Relaxed structures from a DFT study of atomic H adsorbed on Ru(0001) precovered with 7.9 Cl per nm²

They can include metastable forms and reference structures, such as a clean host or a free molecule. Learned potentials proposed many of the starting structures, and made any amorphous part.

A slab (Cl8HRu64), relaxed in rev-vdW-DF2 with the first 32 atoms held:
73
Lattice="10.8425 0 0 -5.4212 9.3898 0 0 0 22.5" pbc="T T F"
Ru 0 1.565 6
Ru 2.711 1.565 6
Ru 5.421 1.565 6
Ru 8.132 1.565 6
Ru -1.355 3.912 6
Ru 1.355 3.912 6
Ru 4.066 3.912 6
Ru 6.777 3.912 6
Ru -2.711 6.26 6
Ru 0 6.26 6
Ru 2.711 6.26 6
Ru 5.421 6.26 6
Ru -4.066 8.607 6
Ru -1.355 8.607 6
Ru 1.355 8.607 6
Ru 4.066 8.607 6
Ru 1.355 0.783 8.138
Ru 4.066 0.783 8.138
Ru 6.777 0.783 8.138
Ru 9.487 0.783 8.138
Ru 0 3.13 8.138
Ru 2.711 3.13 8.138
Ru 5.421 3.13 8.138
Ru 8.132 3.13 8.138
Ru -1.355 5.477 8.138
Ru 1.355 5.477 8.138
Ru 4.066 5.477 8.138
Ru 6.777 5.477 8.138
Ru -2.711 7.825 8.138
Ru 0 7.825 8.138
Ru 2.711 7.825 8.138
Ru 5.421 7.825 8.138
Ru 0.015 1.569 10.273
Ru 2.712 1.554 10.263
Ru 5.421 1.562 10.273
Ru 8.125 1.564 10.271
Ru -1.358 3.909 10.268
Ru 1.351 3.913 10.264
Ru 4.086 3.922 10.281
Ru 6.777 3.895 10.262
Ru -2.69 6.268 10.278
Ru -0.001 6.257 10.267
Ru 2.712 6.253 10.274
Ru 5.41 6.263 10.264
Ru -4.066 8.599 10.27
Ru -1.353 8.603 10.269
Ru 1.368 8.611 10.286
Ru 4.066 8.594 10.269
Ru 1.365 0.771 12.336
Ru 4.064 0.774 12.306
Ru 9.464 0.764 12.291
Ru -0.006 3.134 12.346
Ru 2.685 3.109 12.287
Ru 8.144 3.129 12.317
Ru 6.707 5.435 12.3
Ru 1.347 5.477 12.306
Ru -0.035 7.801 12.321
Ru 5.428 7.835 12.319
Ru 6.774 0.794 12.371
Ru 5.432 3.109 12.354
Ru -1.297 5.418 12.361
Ru 4.062 5.488 12.378
Ru 2.725 7.809 12.351
Ru -2.732 7.9 12.371
H -2.748 6.226 13.159
Cl 8.373 0.128 14.326
Cl 5.174 1.485 14.309
Cl 1.583 2.465 14.322
Cl -1.586 3.864 14.334
Cl 2.511 6.044 14.316
Cl -4.217 8.398 14.342
Cl 5.665 4.849 14.363
Cl -0.557 7.503 14.575

A slab (Cl8HRu64), relaxed in rev-vdW-DF2 with the first 32 atoms held:
73
Lattice="10.8425 0 0 -5.4212 9.3898 0 0 0 22.5" pbc="T T F"
Ru 0 1.565 6
Ru 2.711 1.565 6
Ru 5.421 1.565 6
Ru 8.132 1.565 6
Ru -1.355 3.912 6
Ru 1.355 3.912 6
Ru 4.066 3.912 6
Ru 6.777 3.912 6
Ru -2.711 6.26 6
Ru 0 6.26 6
Ru 2.711 6.26 6
Ru 5.421 6.26 6
Ru -4.066 8.607 6
Ru -1.355 8.607 6
Ru 1.355 8.607 6
Ru 4.066 8.607 6
Ru 1.355 0.783 8.138
Ru 4.066 0.783 8.138
Ru 6.777 0.783 8.138
Ru 9.487 0.783 8.138
Ru 0 3.13 8.138
Ru 2.711 3.13 8.138
Ru 5.421 3.13 8.138
Ru 8.132 3.13 8.138
Ru -1.355 5.477 8.138
Ru 1.355 5.477 8.138
Ru 4.066 5.477 8.138
Ru 6.777 5.477 8.138
Ru -2.711 7.825 8.138
Ru 0 7.825 8.138
Ru 2.711 7.825 8.138
Ru 5.421 7.825 8.138
Ru 0.001 1.559 10.274
Ru 2.699 1.568 10.264
Ru 5.442 1.573 10.279
Ru 8.131 1.562 10.267
Ru -1.343 3.917 10.286
Ru 1.355 3.899 10.269
Ru 4.065 3.904 10.27
Ru 6.778 3.908 10.269
Ru 5.422 6.249 10.262
Ru -2.711 6.257 10.272
Ru -0.007 6.259 10.271
Ru 2.725 6.265 10.273
Ru -4.046 8.618 10.281
Ru -1.356 8.59 10.261
Ru 1.352 8.604 10.268
Ru 4.061 8.608 10.264
Ru 3.996 0.741 12.299
Ru 9.479 0.783 12.306
Ru 2.717 3.141 12.319
Ru 8.096 3.107 12.321
Ru 1.331 5.46 12.29
Ru 4.074 5.465 12.337
Ru 6.774 5.47 12.305
Ru 0.012 7.825 12.317
Ru 2.705 7.83 12.346
Ru 5.394 7.805 12.287
Ru 6.835 0.722 12.362
Ru 1.351 0.794 12.378
Ru 0.012 3.114 12.351
Ru 5.4 3.205 12.372
Ru -1.358 5.49 12.371
Ru -2.7 7.803 12.352
H 5.384 1.528 13.159
Cl -0.205 1.363 14.315
Cl 3.909 3.716 14.34
Cl 0.237 4.833 14.327
Cl -2.962 6.187 14.309
Cl 4.289 7.168 14.322
Cl 1.114 8.562 14.337
Cl 2.948 0.169 14.362
Cl 7.554 2.81 14.572

A slab (Cl8HRu64), relaxed in rev-vdW-DF2 with the first 32 atoms held:
73
Lattice="10.8425 0 0 -5.4212 9.3898 0 0 0 22.5" pbc="T T F"
Ru 0 1.565 6
Ru 2.711 1.565 6
Ru 5.421 1.565 6
Ru 8.132 1.565 6
Ru -1.355 3.912 6
Ru 1.355 3.912 6
Ru 4.066 3.912 6
Ru 6.777 3.912 6
Ru -2.711 6.26 6
Ru 0 6.26 6
Ru 2.711 6.26 6
Ru 5.421 6.26 6
Ru -4.066 8.607 6
Ru -1.355 8.607 6
Ru 1.355 8.607 6
Ru 4.066 8.607 6
Ru 1.355 0.783 8.138
Ru 4.066 0.783 8.138
Ru 6.777 0.783 8.138
Ru 9.487 0.783 8.138
Ru 0 3.13 8.138
Ru 2.711 3.13 8.138
Ru 5.421 3.13 8.138
Ru 8.132 3.13 8.138
Ru -1.355 5.477 8.138
Ru 1.355 5.477 8.138
Ru 4.066 5.477 8.138
Ru 6.777 5.477 8.138
Ru -2.711 7.825 8.138
Ru 0 7.825 8.138
Ru 2.711 7.825 8.138
Ru 5.421 7.825 8.138
Ru -2.708 6.259 10.25
Ru -0.003 1.565 10.257
Ru 2.72 1.572 10.273
Ru 5.423 1.563 10.274
Ru 8.139 1.557 10.269
Ru -1.344 3.913 10.275
Ru 1.365 3.907 10.288
Ru 4.065 3.901 10.274
Ru 6.768 3.918 10.284
Ru 0.005 6.249 10.275
Ru 2.709 6.262 10.257
Ru 5.435 6.259 10.269
Ru -4.058 8.596 10.269
Ru -1.366 8.612 10.286
Ru 1.366 8.605 10.269
Ru 4.07 8.604 10.269
Ru 1.377 0.773 12.29
Ru 6.771 0.786 12.306
Ru 9.487 0.775 12.342
Ru 8.151 3.109 12.302
Ru -1.377 5.49 12.33
Ru 4.085 5.463 12.291
Ru 0.027 7.818 12.302
Ru 2.718 7.828 12.344
Ru 5.408 7.832 12.308
Ru 4.073 0.795 12.362
Ru -0.02 3.104 12.35
Ru 2.69 3.142 12.359
Ru 5.415 3.119 12.36
Ru 1.367 5.508 12.351
Ru 6.783 5.491 12.357
Ru -2.721 7.812 12.362
H -0.023 4.707 13.284
Cl 2.484 0.049 14.295
Cl 9.38 2.462 14.304
Cl 5.273 4.853 14.292
Cl 1.196 7.072 14.305
Cl 5.704 1.385 14.351
Cl -2.421 6.098 14.381
Cl 4.367 8.423 14.364
Cl 2.329 3.349 14.635
